Relaxed structures: I-42d AgGaS2(101) on P-4m2 InGaAs2(100) [zincblende (110)]

3 cells of AgGaS2(101) on 4 of InGaAs2(100), with [13-1] along [021]; the film is strained by +0.5% and −4.0% in the plane and +2.3% along its normal. The learned potential PET-MAD placed the film on the substrate, for up to three pairs of terminations. DFT then relaxed up to 6 Å on each side of the interface, with the rest of the substrate held and the rest of the film rigid, and the same atoms of each slab alone.

The interface (30 Ag, 48 As, 54 Ga, 24 In and 60 S atoms), relaxed in r2SCAN+rVV10:
216
Lattice="8.2574 5.929 0 -8.2574 5.929 0 0 0 64" pbc="T T F"
As -0.004 1.472 7.386
As -4.132 7.401 7.386
As -0.004 7.401 7.386
As 4.125 7.401 7.386
Ga -2.068 2.571 8.154
Ga 2.061 2.571 8.154
Ga -2.068 8.5 8.154
Ga 2.061 8.5 8.154
In 0.001 0.029 9.62
In -4.128 5.958 9.62
In 0.001 5.958 9.62
In 4.13 5.958 9.62
As -2.065 4.346 9.815
As 2.063 4.346 9.815
As -2.065 10.274 9.815
As 2.063 10.274 9.815
As 0.002 1.565 11.791
As -4.127 7.494 11.791
As 0.002 7.494 11.791
As 4.131 7.494 11.791
Ga -2.063 2.944 11.857
Ga 2.066 2.944 11.857
Ga -2.063 8.873 11.857
Ga 2.066 8.873 11.857
In 0 0 13.892
As -2.064 4.327 13.892
As 2.064 4.327 13.892
In -4.129 5.929 13.892
In 0 5.929 13.892
In 4.129 5.929 13.892
As -2.064 10.256 13.892
As 2.064 10.256 13.892
As 0 1.602 15.957
Ga -2.064 2.965 15.957
Ga 2.064 2.965 15.957
As -4.129 7.531 15.957
As 0 7.531 15.957
As 4.129 7.531 15.957
Ga -2.064 8.893 15.957
Ga 2.064 8.893 15.957
In 0 0 18.021
As -2.064 4.327 18.021
As 2.064 4.327 18.021
In -4.129 5.929 18.021
In 0 5.929 18.021
In 4.129 5.929 18.021
As -2.064 10.256 18.021
As 2.064 10.256 18.021
As 0 1.602 20.085
Ga -2.064 2.965 20.085
Ga 2.064 2.965 20.085
As -4.129 7.531 20.085
As 0 7.531 20.085
As 4.129 7.531 20.085
Ga -2.064 8.893 20.085
Ga 2.064 8.893 20.085
In 0 0 22.149
As -2.064 4.327 22.149
As 2.064 4.327 22.149
In -4.129 5.929 22.149
In 0 5.929 22.149
In 4.129 5.929 22.149
As -2.064 10.256 22.149
As 2.064 10.256 22.149
As 0 1.602 24.214
Ga -2.064 2.965 24.214
Ga 2.064 2.965 24.214
As -4.129 7.531 24.214
As 0 7.531 24.214
As 4.129 7.531 24.214
Ga -2.064 8.893 24.214
Ga 2.064 8.893 24.214
As -2.078 4.349 26.249
As 2.087 10.277 26.232
As 2.049 4.319 26.282
In -8.241 5.933 26.278
In -0.006 5.947 26.311
In 4.122 5.893 26.251
In -4.125 5.994 26.331
As -2.049 10.267 26.259
Ga -2.12 2.922 28.245
Ga 2.098 8.852 28.225
As -0.003 1.629 28.337
As 4.117 7.471 28.31
Ga 2 3.051 28.415
As -0.012 7.565 28.386
As -4.104 7.667 28.427
Ga -1.997 9.001 28.373
In -3.982 5.653 30.043
As 2.171 10.141 30.25
In -8.047 5.839 30.266
As -2.01 4.005 30.409
In -0.132 5.855 30.361
In 4.151 5.859 30.362
As 1.998 4.349 30.5
As -1.984 10.325 30.453
Ag -0.027 3.117 32.057
Ag -2.724 8.677 32.229
Ag 2.548 8.771 32.267
S -1.444 6.553 32.522
S 0.78 0.811 32.618
S 3.714 6.671 32.719
Ag -3.279 4.659 32.794
Ag -0.752 10.629 32.982
Ag 2.141 4.644 33.139
S 3.694 2.763 33.961
S -1.855 2.88 34.07
S 0.779 8.845 34.109
Ga -6.046 6.98 34.354
Ga -0.476 6.998 34.511
Ga 5.045 7.046 34.499
S -4.774 5.143 34.844
S 0.759 5.181 35.132
S 6.195 5.173 35.1
Ga 2.264 9.338 35.742
Ga -0.465 3.366 35.779
Ga -3.256 9.267 35.753
S 0.96 1.633 36.173
S -1.886 7.512 36.218
S 3.655 7.615 36.209
Ag -3.392 5.589 36.94
Ag 7.747 5.688 37.02
Ag 2.284 5.706 37.069
S -1.644 3.826 37.66
S 3.861 3.826 37.66
S 1.108 9.755 37.66
Ag 2.278 1.953 38.275
Ag -0.474 7.882 38.275
Ag 5.031 7.882 38.275
S -4.579 5.982 39.153
S 0.926 5.982 39.153
S 6.431 5.982 39.153
Ga -0.464 4.241 39.566
Ga 5.041 4.241 39.566
Ga 2.288 10.17 39.566
S 0.738 2.423 40.219
S -2.015 8.352 40.219
S 3.49 8.352 40.219
Ga -0.46 0.608 40.883
Ga -3.213 6.537 40.883
Ga 2.292 6.537 40.883
S -1.828 4.791 41.298
S 3.677 4.791 41.298
S 0.924 10.72 41.298
Ag -3.239 2.891 42.169
Ag 2.266 2.891 42.169
Ag -0.486 8.82 42.169
S -4.397 6.955 42.786
S 1.108 6.955 42.786
S 6.613 6.955 42.786
Ag -5.979 5.082 43.401
Ag -0.474 5.082 43.401
Ag 5.03 5.082 43.401
S 0.926 3.181 44.278
S -1.827 9.11 44.278
S 3.678 9.11 44.278
Ga -0.464 1.44 44.691
Ga -3.217 7.369 44.691
Ga 2.288 7.369 44.691
S -7.52 5.552 45.345
S -2.015 5.552 45.345
S 3.49 5.552 45.345
Ga -3.213 3.737 46.008
Ga 2.292 3.737 46.008
Ga -0.46 9.666 46.008
S -1.828 1.991 46.424
S -4.58 7.92 46.424
S 0.924 7.92 46.424
Ag -5.991 6.019 47.295
Ag -0.486 6.019 47.295
Ag 5.019 6.019 47.295
S -4.397 4.154 47.911
S 1.108 4.154 47.911
S -1.644 10.084 47.911
Ag -0.474 2.281 48.526
Ag -3.227 8.21 48.526
Ag 2.278 8.21 48.526
S -7.332 6.31 49.403
S -1.827 6.31 49.403
S 3.678 6.31 49.403
Ga -3.217 4.569 49.816
Ga 2.288 4.569 49.816
Ga -0.464 10.498 49.816
S -2.015 2.751 50.47
S 3.49 2.751 50.47
S 0.737 8.68 50.47
Ga -5.965 6.865 51.133
Ga -0.46 6.865 51.133
Ga 5.045 6.865 51.133
S -4.58 5.119 51.549
S 0.924 5.119 51.549
S 6.429 5.119 51.549
Ag -0.439 3.178 52.42
Ag -3.192 9.107 52.42
Ag 2.313 9.107 52.42
S 1.142 1.323 53.054
S -1.61 7.252 53.054
S 3.895 7.252 53.054
Ag -3.395 5.555 53.715
Ag 2.11 5.555 53.715
Ag 7.615 5.555 53.715
S -1.937 3.588 54.414
S 3.568 3.588 54.414
S 0.815 9.517 54.414
Ga 2.297 1.74 55.013
Ga -0.456 7.669 55.013
Ga 5.049 7.669 55.013
Ga -0.11 3.984 55.607
Ga 5.395 3.984 55.607
Ga 2.643 9.913 55.607
S -4.69 5.981 55.832
S 0.815 5.981 55.832
S 6.32 5.981 55.832
S 0.851 2.319 56.626
S -1.902 8.248 56.626
S 3.603 8.248 56.626

The strained slab of I-42d AgGaS2(101) alone (30 Ag, 30 Ga and 60 S atoms), relaxed in r2SCAN+rVV10:
120
Lattice="8.2574 5.929 0 -8.2574 5.929 0 0 0 38.4" pbc="T T F"
S -6.713 6.516 7.028
S -1.208 6.516 7.028
S 4.297 6.516 7.027
Ag -0.261 2.03 7.449
Ag -3.014 7.958 7.449
Ag 2.49 7.958 7.448
Ag -2.971 5.206 8.194
Ag 2.535 5.206 8.194
Ag -0.218 11.136 8.194
S -1.925 2.97 8.826
S 3.579 2.97 8.825
S 0.827 8.899 8.825
Ga -6.015 7.024 9.095
Ga -0.51 7.024 9.095
Ga 4.995 7.024 9.095
S -4.771 5.261 9.886
S 0.735 5.261 9.886
S 6.24 5.261 9.886
Ga -0.451 3.417 10.52
Ga -3.204 9.347 10.519
Ga 2.3 9.347 10.519
S 0.943 1.679 10.899
S -1.811 7.608 10.899
S 3.695 7.608 10.899
Ag -3.2 5.726 11.827
Ag 2.306 5.727 11.827
Ag 7.811 5.727 11.827
S -1.647 3.811 12.417
S 3.858 3.811 12.417
S 1.105 9.74 12.417
Ag 2.275 1.938 13.032
Ag -0.477 7.867 13.032
Ag 5.028 7.867 13.032
S -4.582 5.966 13.91
S 0.923 5.966 13.91
S 6.428 5.966 13.91
Ga -0.467 4.225 14.323
Ga 5.038 4.225 14.323
Ga 2.285 10.154 14.323
S 0.735 2.408 14.976
S -2.018 8.337 14.976
S 3.487 8.337 14.976
Ga -0.463 0.593 15.64
Ga -3.216 6.522 15.64
Ga 2.289 6.522 15.64
S -1.831 4.776 16.055
S 3.674 4.776 16.055
S 0.922 10.705 16.055
Ag -3.241 2.875 16.926
Ag 2.263 2.875 16.926
Ag -0.489 8.804 16.926
S -4.4 6.939 17.543
S 1.105 6.939 17.543
S 6.61 6.939 17.543
Ag -5.982 5.066 18.157
Ag -0.477 5.066 18.157
Ag 5.028 5.066 18.157
S 0.923 3.166 19.035
S -1.83 9.095 19.035
S 3.675 9.095 19.035
Ga -0.467 1.425 19.448
Ga -3.22 7.354 19.448
Ga 2.285 7.354 19.448
S -7.523 5.536 20.102
S -2.018 5.536 20.102
S 3.487 5.536 20.102
Ga -3.216 3.721 20.765
Ga 2.289 3.721 20.765
Ga -0.463 9.65 20.765
S -1.831 1.975 21.181
S -4.583 7.904 21.181
S 0.921 7.904 21.181
Ag -5.994 6.004 22.052
Ag -0.489 6.004 22.052
Ag 5.016 6.004 22.052
S -4.4 4.139 22.668
S 1.105 4.139 22.668
S -1.647 10.068 22.668
Ag -0.477 2.266 23.283
Ag -3.23 8.195 23.283
Ag 2.275 8.195 23.283
S -7.335 6.294 24.16
S -1.83 6.294 24.16
S 3.675 6.294 24.16
Ga -3.22 4.553 24.573
Ga 2.285 4.553 24.573
Ga -0.467 10.482 24.573
S -2.018 2.736 25.227
S 3.487 2.736 25.227
S 0.735 8.665 25.227
Ga -5.968 6.85 25.89
Ga -0.463 6.85 25.89
Ga 5.042 6.85 25.89
S -4.583 5.104 26.306
S 0.922 5.104 26.306
S 6.426 5.104 26.306
Ag -0.442 3.162 27.177
Ag -3.195 9.091 27.177
Ag 2.31 9.091 27.177
S 1.139 1.308 27.811
S -1.613 7.237 27.811
S 3.892 7.237 27.811
Ag -3.398 5.539 28.471
Ag 2.107 5.539 28.471
Ag 7.612 5.539 28.471
S -1.94 3.572 29.171
S 3.565 3.572 29.171
S 0.812 9.501 29.171
Ga 2.294 1.725 29.77
Ga -0.459 7.654 29.77
Ga 5.046 7.654 29.77
Ga -0.113 3.968 30.364
Ga 5.392 3.968 30.364
Ga 2.64 9.897 30.364
S -4.692 5.966 30.589
S 0.812 5.966 30.589
S 6.317 5.966 30.589
S 0.848 2.303 31.383
S -1.904 8.232 31.383
S 3.6 8.232 31.383

The interface (30 Ag, 48 As, 54 Ga, 24 In and 60 S atoms), relaxed in r2SCAN+rVV10:
216
Lattice="8.2574 5.929 0 -8.2574 5.929 0 0 0 64" pbc="T T F"
As -2.07 4.101 7.498
As 2.058 4.101 7.498
As -2.07 10.031 7.498
As 2.058 10.031 7.498
In -4.135 5.509 8.136
In -0.006 5.509 8.136
In 4.123 5.509 8.136
In -0.006 11.438 8.136
As 0 1.605 9.744
Ga -2.063 2.978 9.698
Ga 2.066 2.978 9.698
As -4.128 7.534 9.744
As 0 7.534 9.744
As 4.129 7.534 9.744
Ga -2.063 8.907 9.698
Ga 2.066 8.907 9.698
As -2.064 4.307 11.813
As 2.065 4.307 11.813
In -4.128 5.923 11.836
In 0.001 5.923 11.836
In 4.13 5.923 11.836
As -2.064 10.236 11.813
As 2.065 10.236 11.813
In 0.001 11.852 11.836
As 0 1.602 13.886
Ga -2.064 2.965 13.886
Ga 2.064 2.965 13.886
As -4.129 7.531 13.886
As 0 7.531 13.886
As 4.129 7.531 13.886
Ga -2.064 8.893 13.886
Ga 2.064 8.893 13.886
In 0 0 15.95
As -2.064 4.327 15.95
As 2.064 4.327 15.95
In -4.129 5.929 15.95
In 0 5.929 15.95
In 4.129 5.929 15.95
As -2.064 10.256 15.95
As 2.064 10.256 15.95
As 0 1.602 18.014
Ga -2.064 2.965 18.014
Ga 2.064 2.965 18.014
As -4.129 7.531 18.014
As 0 7.531 18.014
As 4.129 7.531 18.014
Ga -2.064 8.893 18.014
Ga 2.064 8.893 18.014
In 0 0 20.078
As -2.064 4.327 20.078
As 2.064 4.327 20.078
In -4.129 5.929 20.078
In 0 5.929 20.078
In 4.129 5.929 20.078
As -2.064 10.256 20.078
As 2.064 10.256 20.078
As 0 1.602 22.143
Ga -2.064 2.965 22.143
Ga 2.064 2.965 22.143
As -4.129 7.531 22.143
As 0 7.531 22.143
As 4.129 7.531 22.143
Ga -2.064 8.893 22.143
Ga 2.064 8.893 22.143
In 0 0 24.207
As -2.064 4.327 24.207
As 2.064 4.327 24.207
In -4.129 5.929 24.207
In 0 5.929 24.207
In 4.129 5.929 24.207
As -2.064 10.256 24.207
As 2.064 10.256 24.207
Ga -2.082 2.921 26.24
As 0.01 1.609 26.274
Ga 2.088 2.952 26.253
As -4.112 7.522 26.27
As -0.011 7.523 26.274
As 4.106 7.505 26.304
Ga -2.063 8.918 26.262
Ga 2.05 8.895 26.274
In -0.046 5.798 28.246
As -2.102 4.237 28.305
As 2.1 4.32 28.313
As 6.216 4.479 28.283
In -4.12 5.86 28.299
As 2.009 10.293 28.324
In 0.058 0.135 28.435
In 4.067 6.009 28.474
Ga -1.947 8.554 29.811
Ga 2.314 2.895 30.307
Ga 1.875 8.812 30.284
Ga -2.053 2.899 30.396
As -0.023 7.227 30.409
As -3.98 7.425 30.361
As 0.092 1.702 30.551
As 3.999 7.578 30.579
Ag 2.08 6.353 32.115
Ag 7.687 5.785 32.168
Ag -3.56 5.93 32.264
S 0.791 9.646 32.333
S 2.723 3.943 32.432
S -2.383 3.831 32.536
Ag -1.25 7.855 32.694
Ag 1.285 1.867 32.973
Ag 4.27 7.814 33.171
S 5.777 5.846 33.813
S -5.387 6.049 34.011
S 0.216 6.063 33.983
Ga 4.242 4.154 34.149
Ga -1.079 4.238 34.351
Ga 1.656 10.101 34.371
S -2.716 8.295 34.741
S -0.006 2.366 35.072
S 2.865 8.325 35.127
Ga 7.06 6.42 35.631
Ga -3.907 6.541 35.636
Ga 1.627 6.489 35.684
S 3.044 4.742 36.01
S -2.499 4.82 36.044
S 0.203 10.612 36.062
Ag -1.291 8.709 36.84
Ag 1.621 2.889 36.946
Ag -3.792 2.946 37.032
S -5.091 6.895 37.551
S 0.414 6.895 37.551
S 5.919 6.895 37.551
Ag -6.673 5.022 38.166
Ag -1.169 5.022 38.166
Ag 4.336 5.022 38.166
S 0.232 3.121 39.043
S -2.521 9.05 39.043
S 2.984 9.05 39.043
Ga -1.158 1.38 39.456
Ga -3.911 7.309 39.456
Ga 1.594 7.309 39.456
S -2.709 5.492 40.11
S 2.796 5.492 40.11
S 0.043 11.421 40.11
Ga -3.907 3.677 40.773
Ga 1.598 3.677 40.773
Ga -1.154 9.606 40.773
S -2.522 1.931 41.189
S -5.275 7.86 41.189
S 0.23 7.86 41.189
Ag -6.685 5.96 42.06
Ag -1.18 5.96 42.06
Ag 4.325 5.96 42.06
S -5.091 4.095 42.676
S 0.414 4.094 42.676
S -2.338 10.024 42.676
Ag -1.168 2.221 43.291
Ag -3.921 8.15 43.291
Ag 1.584 8.15 43.291
S 0.232 0.321 44.168
S -2.521 6.25 44.168
S 2.984 6.25 44.168
Ga -3.911 4.509 44.582
Ga 1.594 4.509 44.582
Ga -1.158 10.438 44.582
S -2.709 2.691 45.235
S 2.796 2.691 45.235
S 0.043 8.62 45.235
Ga -6.659 6.806 45.898
Ga -1.154 6.806 45.898
Ga 4.351 6.806 45.898
S -5.275 5.059 46.314
S 0.23 5.059 46.314
S 5.735 5.059 46.314
Ag -1.18 3.159 47.185
Ag 4.325 3.159 47.185
Ag 1.572 9.088 47.185
S 0.414 1.294 47.801
S -2.338 7.223 47.801
S 3.167 7.223 47.801
Ag -3.921 5.35 48.416
Ag 1.584 5.35 48.416
Ag 7.089 5.35 48.416
S -2.521 3.449 49.293
S 2.984 3.449 49.293
S 0.232 9.378 49.293
Ga 1.594 1.708 49.707
Ga -1.158 7.638 49.707
Ga 4.346 7.638 49.707
S -5.462 5.82 50.36
S 0.043 5.82 50.36
S 5.548 5.82 50.36
Ga -1.154 4.005 51.023
Ga 4.351 4.005 51.023
Ga 1.598 9.934 51.023
S 0.23 2.259 51.439
S -2.522 8.188 51.439
S 2.983 8.188 51.439
Ag -3.886 6.246 52.311
Ag 1.619 6.246 52.311
Ag 7.124 6.246 52.311
S -2.304 4.392 52.945
S 3.2 4.392 52.945
S 0.448 10.321 52.945
Ag 1.416 2.694 53.605
Ag -1.336 8.623 53.605
Ag 4.169 8.623 53.605
S -5.384 6.656 54.304
S 0.121 6.656 54.304
S 5.626 6.656 54.304
Ga -6.655 4.809 54.903
Ga -1.15 4.809 54.903
Ga 4.355 4.809 54.903
Ga -0.804 1.123 55.497
Ga -3.556 7.053 55.497
Ga 1.949 7.053 55.497
S 0.121 3.121 55.722
S -2.631 9.05 55.722
S 2.874 9.05 55.722
S -2.596 5.387 56.516
S 2.909 5.387 56.516
S 0.157 11.316 56.516

The interface (30 Ag, 48 As, 54 Ga, 24 In and 60 S atoms), relaxed in r2SCAN+rVV10:
216
Lattice="8.2574 5.929 0 -8.2574 5.929 0 0 0 64" pbc="T T F"
As -0.004 1.472 7.428
As -4.132 7.401 7.428
As -0.004 7.401 7.428
As 4.125 7.401 7.428
Ga -2.068 2.571 8.197
Ga 2.061 2.571 8.197
Ga -2.068 8.5 8.197
Ga 2.061 8.5 8.197
In 0.001 0.029 9.663
In -4.128 5.958 9.663
In 0.001 5.958 9.663
In 4.13 5.958 9.663
As -2.065 4.346 9.857
As 2.063 4.346 9.857
As -2.065 10.274 9.857
As 2.063 10.274 9.857
As 0.002 1.565 11.833
As -4.127 7.494 11.833
As 0.002 7.494 11.833
As 4.131 7.494 11.833
Ga -2.063 2.944 11.899
Ga 2.066 2.944 11.899
Ga -2.063 8.873 11.899
Ga 2.066 8.873 11.899
In 0 0 13.934
As -2.064 4.327 13.934
As 2.064 4.327 13.934
In -4.129 5.929 13.934
In 0 5.929 13.934
In 4.129 5.929 13.934
As -2.064 10.256 13.934
As 2.064 10.256 13.934
As 0 1.602 15.999
Ga -2.064 2.965 15.999
Ga 2.064 2.965 15.999
As -4.129 7.531 15.999
As 0 7.531 15.999
As 4.129 7.531 15.999
Ga -2.064 8.893 15.999
Ga 2.064 8.893 15.999
In 0 0 18.063
As -2.064 4.327 18.063
As 2.064 4.327 18.063
In -4.129 5.929 18.063
In 0 5.929 18.063
In 4.129 5.929 18.063
As -2.064 10.256 18.063
As 2.064 10.256 18.063
As 0 1.602 20.128
Ga -2.064 2.965 20.128
Ga 2.064 2.965 20.128
As -4.129 7.531 20.128
As 0 7.531 20.128
As 4.129 7.531 20.128
Ga -2.064 8.893 20.128
Ga 2.064 8.893 20.128
In 0 0 22.192
As -2.064 4.327 22.192
As 2.064 4.327 22.192
In -4.129 5.929 22.192
In 0 5.929 22.192
In 4.129 5.929 22.192
As -2.064 10.256 22.192
As 2.064 10.256 22.192
As 0 1.602 24.256
Ga -2.064 2.965 24.256
Ga 2.064 2.965 24.256
As -4.129 7.531 24.256
As 0 7.531 24.256
As 4.129 7.531 24.256
Ga -2.064 8.893 24.256
Ga 2.064 8.893 24.256
As -2.078 4.399 26.245
As 2.086 4.344 26.324
In -4.166 5.943 26.323
In 4.145 5.948 26.347
As -2.06 10.232 26.309
As 2.051 10.235 26.314
In -0.007 11.839 26.293
In 0.026 5.959 26.392
As -0.015 1.752 28.22
Ga -2.116 3.009 28.243
Ga 2.147 2.932 28.357
As -4.072 7.509 28.402
As 4.099 7.583 28.427
Ga -2.008 8.937 28.415
Ga 1.995 8.91 28.4
As 0.019 7.449 28.579
In 7.989 6.045 30.15
As -2.079 4.365 30.274
In 4.251 5.737 30.265
As 1.851 10.47 30.292
As 2.199 4.134 30.523
In -4.188 5.894 30.475
As -1.962 10.107 30.509
In 0.172 5.788 30.706
S 2.258 7.424 32.123
S -0.284 1.645 32.226
S -3.47 7.587 32.23
Ga -1.782 3.366 32.456
Ga 1.351 9.479 32.488
Ga 3.359 3.443 32.625
S 4.743 5.218 33.2
S -0.616 5.325 33.214
S -5.937 5.282 33.597
Ga -1.844 7.169 33.794
Ga 3.573 6.994 33.916
S -0.439 8.958 33.938
Ga 0.951 1.063 34.05
S -3.228 2.852 34.124
S 2.154 2.961 34.459
Ag 6.44 4.783 35.109
Ag 0.889 5.006 35.233
Ag -4.267 4.721 35.469
S -2.942 6.821 35.773
S -0.372 0.817 35.873
S 2.428 6.896 35.863
Ag 0.61 8.797 36.214
Ag -1.979 2.785 36.308
Ag 3.688 2.713 36.414
S -5.995 4.561 37.307
S -0.481 4.586 37.297
S 5.072 4.628 37.264
Ga -7.341 6.356 37.702
Ga -1.836 6.356 37.702
Ga 3.669 6.356 37.702
S 2.118 2.245 38.356
S -0.634 8.174 38.356
S 4.871 8.174 38.356
Ga -4.584 4.06 39.019
Ga 0.921 4.06 39.019
Ga -1.832 9.989 39.019
S -3.2 5.806 39.435
S 2.305 5.806 39.435
S 7.81 5.806 39.435
Ag -1.858 1.777 40.306
Ag -4.61 7.706 40.306
Ag 0.895 7.706 40.306
S -0.263 3.642 40.922
S -3.016 9.571 40.922
S 2.489 9.571 40.922
Ag -7.351 5.516 41.537
Ag -1.846 5.516 41.537
Ag 3.659 5.516 41.537
S -5.951 7.416 42.414
S -0.446 7.416 42.414
S 5.059 7.416 42.414
Ga 0.917 3.228 42.828
Ga -1.836 9.157 42.828
Ga 3.669 9.157 42.828
S -3.386 5.046 43.481
S 2.119 5.046 43.481
S -0.634 10.975 43.481
Ga -4.584 6.86 44.144
Ga 0.921 6.86 44.144
Ga 6.426 6.86 44.144
S -0.447 2.678 44.56
S -3.2 8.607 44.56
S 2.305 8.607 44.56
Ag -1.858 4.578 45.431
Ag 3.647 4.578 45.431
Ag 0.895 10.507 45.431
S -5.768 6.443 46.047
S -0.263 6.443 46.047
S 5.242 6.443 46.047
Ag 0.907 2.387 46.662
Ag -1.846 8.316 46.662
Ag 3.659 8.316 46.662
S -3.198 4.287 47.539
S 2.307 4.287 47.539
S -0.446 10.216 47.539
Ga -4.588 6.028 47.953
Ga 0.917 6.028 47.953
Ga 6.422 6.028 47.953
S -0.634 1.917 48.606
S -3.386 7.846 48.606
S 2.119 7.846 48.606
Ga -1.832 3.732 49.269
Ga 3.673 3.732 49.269
Ga 0.921 9.661 49.269
S -5.952 5.478 49.685
S -0.447 5.478 49.685
S 5.058 5.478 49.685
Ag 0.895 1.449 50.556
Ag -1.858 7.378 50.556
Ag 3.647 7.378 50.556
S -3.016 3.314 51.172
S 2.489 3.314 51.172
S -0.263 9.243 51.172
Ag -4.582 5.22 51.769
Ag 0.922 5.22 51.769
Ag 6.427 5.22 51.769
S -0.427 1.166 52.686
S -3.179 7.095 52.686
S 2.326 7.095 52.686
Ga -1.819 2.909 53.065
Ga 3.686 2.909 53.065
Ga 0.933 8.838 53.065
S -6.139 4.753 53.708
S -0.634 4.753 53.708
S 4.87 4.753 53.708
Ga -7.381 6.517 54.501
Ga -1.876 6.517 54.501
Ga 3.628 6.517 54.501
S -3.305 2.472 54.754
S 2.2 2.472 54.754
S -0.552 8.401 54.754
Ag -4.312 4.725 55.377
Ag 1.193 4.725 55.377
Ag -1.56 10.654 55.377
Ag -1.612 1.547 56.105
Ag -4.364 7.476 56.105
Ag 1.14 7.476 56.105
S -8.081 6.033 56.576
S -2.576 6.033 56.576
S 2.929 6.033 56.576

The strained slab of I-42d AgGaS2(101) alone (30 Ag, 30 Ga and 60 S atoms), relaxed in r2SCAN+rVV10:
120
Lattice="8.2574 5.929 0 -8.2574 5.929 0 0 0 38.4" pbc="T T F"
S -0.525 1.807 7.017
S -3.278 7.737 7.018
S 2.227 7.736 7.018
S -6.063 5.471 7.812
S -0.557 5.471 7.812
S 4.947 5.471 7.812
Ga -1.484 3.474 8.037
Ga 4.02 3.475 8.036
Ga 1.268 9.404 8.036
Ga 0.922 1.229 8.628
Ga -1.83 7.159 8.628
Ga 3.674 7.158 8.628
S -3.314 3.079 9.226
S 2.191 3.079 9.225
S -0.562 9.008 9.226
Ag -4.776 5.042 9.934
Ag 0.729 5.042 9.934
Ag 6.234 5.042 9.934
S -0.232 0.809 10.586
S -2.984 6.738 10.586
S 2.521 6.738 10.586
Ag -1.806 2.668 11.21
Ag 3.699 2.668 11.21
Ag 0.946 8.598 11.21
S -5.959 4.609 12.1
S -0.454 4.609 12.1
S 5.051 4.609 12.1
Ga -7.339 6.36 12.509
Ga -1.834 6.36 12.509
Ga 3.671 6.36 12.509
S 2.12 2.249 13.162
S -0.633 8.178 13.162
S 4.872 8.178 13.162
Ga -4.582 4.064 13.825
Ga 0.922 4.064 13.825
Ga -1.83 9.993 13.825
S -3.198 5.81 14.241
S 2.307 5.81 14.241
S 7.812 5.81 14.241
Ag -1.856 1.781 15.112
Ag -4.609 7.71 15.112
Ag 0.896 7.71 15.112
S -0.262 3.646 15.728
S -3.014 9.575 15.728
S 2.491 9.575 15.728
Ag -7.349 5.519 16.343
Ag -1.844 5.519 16.343
Ag 3.661 5.519 16.343
S -5.949 7.42 17.221
S -0.444 7.42 17.221
S 5.061 7.42 17.221
Ga 0.918 3.232 17.634
Ga -1.834 9.161 17.634
Ga 3.671 9.161 17.634
S -3.385 5.049 18.287
S 2.12 5.049 18.287
S -0.633 10.978 18.287
Ga -4.583 6.864 18.951
Ga 0.922 6.864 18.951
Ga 6.427 6.864 18.951
S -0.446 2.681 19.366
S -3.198 8.61 19.366
S 2.307 8.61 19.366
Ag -1.856 4.582 20.237
Ag 3.649 4.582 20.237
Ag 0.896 10.511 20.237
S -5.767 6.447 20.853
S -0.262 6.447 20.853
S 5.243 6.447 20.853
Ag 0.908 2.391 21.468
Ag -1.844 8.32 21.468
Ag 3.661 8.32 21.468
S -3.197 4.291 22.346
S 2.308 4.291 22.346
S -0.444 10.22 22.346
Ga -4.587 6.032 22.759
Ga 0.918 6.032 22.759
Ga 6.423 6.032 22.759
S -0.633 1.921 23.413
S -3.385 7.85 23.413
S 2.12 7.85 23.413
Ga -1.83 3.736 24.076
Ga 3.675 3.736 24.076
Ga 0.922 9.665 24.076
S -5.95 5.482 24.491
S -0.446 5.482 24.491
S 5.059 5.482 24.491
Ag 0.896 1.453 25.363
Ag -1.856 7.382 25.363
Ag 3.649 7.382 25.363
S -3.014 3.318 25.979
S 2.491 3.318 25.979
S -0.262 9.247 25.979
Ag -4.581 5.224 26.575
Ag 0.924 5.224 26.575
Ag 6.429 5.224 26.575
S -0.425 1.17 27.492
S -3.178 7.099 27.492
S 2.327 7.099 27.492
Ga -1.818 2.913 27.872
Ga 3.687 2.913 27.872
Ga 0.935 8.842 27.872
S -6.138 4.757 28.514
S -0.633 4.757 28.514
S 4.872 4.757 28.514
Ga -7.38 6.52 29.308
Ga -1.875 6.52 29.308
Ga 3.63 6.52 29.308
S -3.303 2.476 29.561
S 2.201 2.476 29.561
S -0.551 8.405 29.561
Ag -4.311 4.729 30.184
Ag 1.194 4.729 30.184
Ag -1.558 10.658 30.184
Ag -1.611 1.551 30.911
Ag -4.363 7.48 30.911
Ag 1.142 7.48 30.911
S -8.079 6.037 31.383
S -2.575 6.037 31.383
S 2.93 6.037 31.383
